Relaxed structures: Fd-3m HfW2(111) on P63/mmc K3Sb(0001)

4 cells of HfW2(111) on 3 of K3Sb(0001), with [1-10] along [1-100]; the film is strained by −2.3% and −2.3% in the plane and +1.5% along its normal. The learned potential PET-MAD placed the film on the substrate, for up to three pairs of terminations. DFT then relaxed up to 6 Å on each side of the interface, with the rest of the substrate held and the rest of the film rigid, and the same atoms of each slab alone.

The interface (24 Hf, 45 K, 15 Sb and 48 W atoms), relaxed in r2SCAN+rVV10:
132
Lattice="0 10.4444 0 -9.0451 -5.2222 0 0 0 53.76" pbc="T T F"
K -9.042 -1.74 7.193
K -6.027 3.482 7.193
K -3.012 8.704 7.193
Sb -6.022 -3.476 8.925
Sb -9.037 1.746 8.925
Sb -3.007 1.746 8.925
K -6.026 -0.003 8.979
K -9.041 5.22 8.979
K -3.011 5.22 8.979
K -3.024 -1.745 10.762
K -6.039 3.477 10.762
K -0.009 3.477 10.762
K -6.03 -3.482 12.536
K -3.015 1.741 12.536
K 0 6.963 12.536
Sb -3.015 -1.741 14.321
K -6.03 0 14.321
K 0 0 14.321
Sb -6.03 3.482 14.321
Sb 0 3.482 14.321
K -3.015 5.222 14.321
K -6.03 -3.482 16.107
K -3.015 1.741 16.107
K 0 6.963 16.107
K -3.015 -1.741 17.882
K -6.03 3.482 17.882
K 0 3.482 17.882
Sb -6.03 -3.482 19.668
K -6.03 0 19.668
K 0 0 19.668
Sb -3.015 1.741 19.668
K -3.015 5.222 19.668
Sb 0 6.963 19.668
K -3.015 -1.741 21.453
K -6.03 3.482 21.453
K 0 3.482 21.453
K -6.03 -3.482 23.229
K -3.015 1.741 23.229
K 0 6.963 23.229
Sb -3.015 -1.741 25.014
K -6.03 0 25.014
K 0 0 25.014
Sb -6.03 3.482 25.014
Sb 0 3.482 25.014
K -3.015 5.222 25.014
K -6.03 -3.482 26.8
K -3.015 1.741 26.8
K 0 6.963 26.8
K -9.021 -1.354 28.541
K -6.349 3.24 28.54
K -2.71 8.535 28.51
Sb -0.069 6.988 30.241
K -6.369 0.155 31.975
K -2.916 5.43 31.972
K -0.15 10.223 31.962
K -3.27 -1.635 32.242
K -0.139 3.461 32.261
K -6.123 3.573 32.252
Sb -3.166 1.814 32.829
Sb -6.197 -3.447 32.865
W -2.374 0.518 35.223
W -4.676 1.745 35.229
W -2.46 3.155 35.218
W -4.607 6.984 35.248
W -6.912 -2.032 35.26
W -7.046 5.67 35.257
W -7.005 0.525 35.357
W -6.923 3.122 35.399
W -0.125 4.409 35.407
W -2.354 5.773 35.375
W -2.455 8.336 35.396
W -0.154 9.561 35.356
Hf -4.677 -0.809 36.838
Hf -0.141 1.808 36.844
Hf -4.681 4.428 36.844
Hf -0.154 7.027 36.956
W -6.179 -3.413 37.446
W -1.657 -0.794 37.536
W -6.178 1.807 37.538
W -1.667 4.412 37.533
Hf -3.173 1.801 37.971
Hf -7.685 -0.817 38.052
Hf -7.691 4.422 38.051
Hf -3.182 7.024 38.053
W -7.69 -3.415 39.7
W -5.43 -2.113 39.699
W -3.178 -0.799 39.716
W -5.423 0.496 39.715
W -0.908 0.509 39.715
W -7.691 1.806 39.733
W -5.426 3.116 39.716
W -0.911 3.104 39.71
W -3.177 4.41 39.712
W -5.435 5.724 39.698
W -0.91 5.723 39.737
W -0.913 8.336 39.73
Hf -7.693 -0.803 41.39
Hf -3.17 1.808 41.39
Hf -7.693 4.42 41.39
Hf -3.17 7.031 41.39
W -4.678 -0.803 41.949
W -0.155 1.808 41.949
W -4.678 4.419 41.949
W -0.155 7.03 41.949
Hf -6.184 -3.412 42.489
Hf -1.662 -0.801 42.489
Hf -6.184 1.81 42.489
Hf -1.662 4.421 42.489
W -8.444 -4.719 44.153
W -8.444 -2.109 44.154
W -3.921 -2.108 44.153
W -6.183 -0.801 44.158
W -8.444 0.503 44.153
W -3.921 0.502 44.154
W -1.66 1.81 44.158
W -8.444 3.114 44.154
W -3.921 3.114 44.153
W -6.183 4.421 44.158
W -3.921 5.725 44.154
W -1.66 7.032 44.158
Hf -6.175 -3.413 45.812
Hf -1.653 -0.802 45.812
Hf -6.175 1.809 45.812
Hf -1.653 4.42 45.812
W -7.683 -0.804 46.341
W -3.16 1.807 46.341
W -7.683 4.418 46.341
W -3.16 7.029 46.341
Hf -4.67 -0.801 46.759
Hf -0.148 1.81 46.759
Hf -4.67 4.421 46.759
Hf -0.148 7.032 46.759

The strained slab of Fd-3m HfW2(111) alone (24 Hf and 48 W atoms), relaxed in r2SCAN+rVV10:
72
Lattice="0 10.4444 0 -9.0451 -5.2222 0 0 0 25.6" pbc="T T F"
W -7.075 -2.128 7.069
W -6.842 0.408 7.056
W -2.553 0.483 7.069
W -4.68 1.922 7.068
W -2.32 3.019 7.056
W -7.075 3.094 7.069
W -0.158 4.533 7.068
W -6.842 5.63 7.056
W -2.553 5.705 7.069
W -4.68 7.144 7.068
W -2.32 8.242 7.056
W -0.158 9.756 7.068
Hf -4.691 -0.802 8.626
Hf -0.169 1.809 8.626
Hf -4.691 4.42 8.626
Hf -0.169 7.031 8.626
W -6.199 -3.411 9.232
W -1.676 -0.8 9.232
W -6.199 1.811 9.232
W -1.676 4.422 9.232
Hf -7.706 -0.805 9.758
Hf -3.184 1.806 9.758
Hf -7.706 4.417 9.758
Hf -3.184 7.028 9.758
W -7.706 -3.416 11.443
W -5.44 -2.107 11.445
W -3.184 -0.805 11.443
W -5.44 0.499 11.441
W -0.918 0.504 11.445
W -7.706 1.806 11.443
W -5.44 3.115 11.445
W -0.918 3.111 11.441
W -3.184 4.417 11.443
W -5.44 5.722 11.441
W -0.918 5.726 11.445
W -0.918 8.333 11.441
Hf -7.7 -0.803 13.121
Hf -3.177 1.808 13.121
Hf -7.7 4.419 13.121
Hf -3.177 7.03 13.121
W -4.686 -0.803 13.68
W -0.163 1.808 13.68
W -4.686 4.419 13.68
W -0.163 7.03 13.68
Hf -6.192 -3.413 14.22
Hf -1.669 -0.802 14.22
Hf -6.192 1.809 14.22
Hf -1.669 4.421 14.22
W -8.451 -4.719 15.884
W -8.451 -2.109 15.885
W -3.929 -2.108 15.884
W -6.19 -0.802 15.889
W -8.451 0.503 15.884
W -3.929 0.502 15.885
W -1.667 1.809 15.889
W -8.451 3.113 15.885
W -3.929 3.114 15.884
W -6.19 4.42 15.889
W -3.929 5.724 15.885
W -1.667 7.032 15.889
Hf -6.183 -3.413 17.543
Hf -1.66 -0.802 17.543
Hf -6.183 1.809 17.543
Hf -1.66 4.42 17.543
W -7.691 -0.804 18.072
W -3.168 1.807 18.072
W -7.691 4.418 18.072
W -3.168 7.029 18.072
Hf -4.678 -0.801 18.49
Hf -0.155 1.81 18.49
Hf -4.678 4.421 18.49
Hf -0.155 7.032 18.49

The interface (24 Hf, 45 K, 15 Sb and 48 W atoms), relaxed in r2SCAN+rVV10:
132
Lattice="0 10.4444 0 -9.0451 -5.2222 0 0 0 51.84" pbc="T T F"
K -9.042 -1.74 6.627
K -6.027 3.482 6.627
K -3.012 8.704 6.627
Sb -6.022 -3.476 8.36
K -6.026 -0.003 8.413
Sb -9.037 1.746 8.36
Sb -3.007 1.746 8.36
K -9.041 5.22 8.413
K -3.011 5.22 8.413
K -3.024 -1.745 10.196
K -6.039 3.477 10.196
K -0.009 3.477 10.196
K -6.03 -3.482 11.97
K -3.015 1.741 11.97
K 0 6.963 11.97
Sb -3.015 -1.741 13.756
K -6.03 0 13.756
K 0 0 13.756
Sb -6.03 3.482 13.756
Sb 0 3.482 13.756
K -3.015 5.222 13.756
K -6.03 -3.482 15.541
K -3.015 1.741 15.541
K 0 6.963 15.541
K -3.015 -1.741 17.317
K -6.03 3.482 17.317
K 0 3.482 17.317
Sb -6.03 -3.482 19.102
K -6.03 0 19.102
K 0 0 19.102
Sb -3.015 1.741 19.102
K -3.015 5.222 19.102
Sb 0 6.963 19.102
K -3.015 -1.741 20.887
K -6.03 3.482 20.887
K 0 3.482 20.887
K -6.03 -3.482 22.663
K -3.015 1.741 22.663
K 0 6.963 22.663
Sb -3.015 -1.741 24.448
K -6.03 0 24.448
K 0 0 24.448
Sb -6.03 3.482 24.448
Sb 0 3.482 24.448
K -3.015 5.222 24.448
K -6.03 -3.482 26.234
K -3.015 1.741 26.234
K 0 6.963 26.234
K -8.801 -1.888 27.912
K -3.03 -1.442 27.904
K -6.402 3.231 28.163
K -2.988 5.243 28.473
Sb -2.848 1.568 29.746
Sb -6.111 -3.223 29.752
Sb -0.293 6.8 29.932
K -6.026 0.298 30.621
K -8.784 5.073 30.566
K -0.308 3.45 31.016
K -3.186 8.469 30.994
K -4.527 4.392 31.167
Hf -6.569 -2.436 32.818
Hf -2.371 0.771 32.805
Hf -1.903 5.864 32.915
Hf -6.963 2.913 32.981
W -8.985 -3.433 34.323
W -8.934 -0.875 34.332
W -4.457 -0.834 34.308
W -6.693 0.399 34.344
W -2.17 3.153 34.345
W -9.03 4.418 34.3
W -4.414 6.946 34.343
W -4.517 1.78 34.358
W -4.45 4.391 34.366
W -6.69 5.618 34.358
W -2.195 8.375 34.364
W -8.999 1.812 34.484
Hf -6.704 -2.166 35.999
Hf -2.202 0.5 35.998
Hf -6.721 3.079 36.041
Hf -2.185 5.702 36.038
W -8.224 -4.747 36.573
W -3.703 -2.134 36.582
W -8.215 0.455 36.595
W -3.699 3.082 36.586
Hf -5.206 0.463 37.118
Hf -0.685 3.079 37.119
Hf -5.207 5.688 37.127
Hf -0.696 8.319 37.137
W -7.47 -3.448 38.793
W -5.209 -2.143 38.794
W -7.471 -0.838 38.794
W -2.948 -0.837 38.793
W -0.687 0.469 38.794
W -7.47 1.774 38.793
W -2.948 1.773 38.794
W -5.209 3.08 38.794
W -7.471 4.384 38.794
W -2.948 4.385 38.793
W -0.687 5.691 38.794
W -2.948 6.995 38.794
Hf -5.208 0.467 40.464
Hf -0.686 3.079 40.464
Hf -5.208 5.69 40.464
Hf -0.686 8.301 40.464
W -6.716 -2.144 41.007
W -2.193 0.467 41.007
W -6.716 3.078 41.007
W -2.193 5.689 41.007
Hf -8.224 0.468 41.549
Hf -3.701 3.079 41.549
Hf -8.224 5.691 41.549
Hf -3.701 8.302 41.549
W -5.963 -3.441 43.237
W -8.213 -2.14 43.238
W -5.963 -0.843 43.234
W -1.441 -0.83 43.237
W -3.691 0.471 43.238
W -5.963 1.781 43.237
W -1.441 1.769 43.234
W -8.213 3.082 43.238
W -5.963 4.38 43.234
W -1.441 4.392 43.237
W -3.691 5.693 43.238
W -1.441 6.991 43.234
Hf -8.216 0.474 44.768
Hf -3.693 3.085 44.768
Hf -8.216 5.696 44.768
Hf -3.693 8.307 44.768
W -5.203 0.474 45.282
W -0.68 3.085 45.282
W -5.203 5.696 45.282
W -0.68 8.307 45.282

The strained slab of Fd-3m HfW2(111) alone (24 Hf and 48 W atoms), relaxed in r2SCAN+rVV10:
72
Lattice="0 10.4444 0 -9.0451 -5.2222 0 0 0 25.6" pbc="T T F"
Hf -6.783 -2.187 6.625
Hf -2.26 0.424 6.625
Hf -6.783 3.035 6.625
Hf -2.26 5.646 6.625
W -4.524 -0.857 8.033
W -6.76 0.434 8.033
W -4.525 1.723 8.018
W -0.001 1.754 8.033
W -2.237 3.045 8.033
W -0.003 4.334 8.018
W -4.524 4.365 8.033
W -6.76 5.656 8.033
W -4.525 6.945 8.018
W -0.001 6.976 8.033
W -2.237 8.267 8.033
W -0.003 9.556 8.018
Hf -6.774 -2.173 9.703
Hf -2.252 0.438 9.703
Hf -6.774 3.049 9.703
Hf -2.252 5.66 9.703
W -8.28 -4.781 10.263
W -3.758 -2.17 10.263
W -8.28 0.441 10.263
W -3.758 3.052 10.263
Hf -5.268 0.436 10.801
Hf -0.745 3.048 10.801
Hf -5.268 5.659 10.801
Hf -0.745 8.27 10.801
W -7.53 -3.482 12.471
W -5.269 -2.176 12.473
W -7.531 -0.872 12.472
W -3.007 -0.871 12.471
W -0.746 0.435 12.473
W -7.53 1.74 12.471
W -3.008 1.739 12.472
W -5.269 3.046 12.473
W -7.531 4.35 12.472
W -3.007 4.351 12.471
W -0.746 5.657 12.473
W -3.008 6.961 12.472
Hf -5.268 0.434 14.142
Hf -0.746 3.045 14.142
Hf -5.268 5.656 14.142
Hf -0.746 8.267 14.142
W -6.776 -2.178 14.685
W -2.253 0.433 14.685
W -6.776 3.044 14.685
W -2.253 5.656 14.685
Hf -8.283 0.434 15.227
Hf -3.761 3.045 15.227
Hf -8.283 5.657 15.227
Hf -3.761 8.268 15.227
W -6.023 -3.475 16.915
W -8.273 -2.174 16.916
W -6.023 -0.877 16.912
W -1.501 -0.864 16.915
W -3.751 0.437 16.916
W -6.023 1.747 16.915
W -1.5 1.734 16.912
W -8.273 3.048 16.916
W -6.023 4.346 16.912
W -1.501 4.358 16.915
W -3.751 5.659 16.916
W -1.5 6.957 16.912
Hf -8.276 0.44 18.446
Hf -3.753 3.051 18.446
Hf -8.276 5.662 18.446
Hf -3.753 8.273 18.446
W -5.263 0.44 18.96
W -0.74 3.051 18.96
W -5.263 5.662 18.96
W -0.74 8.273 18.96
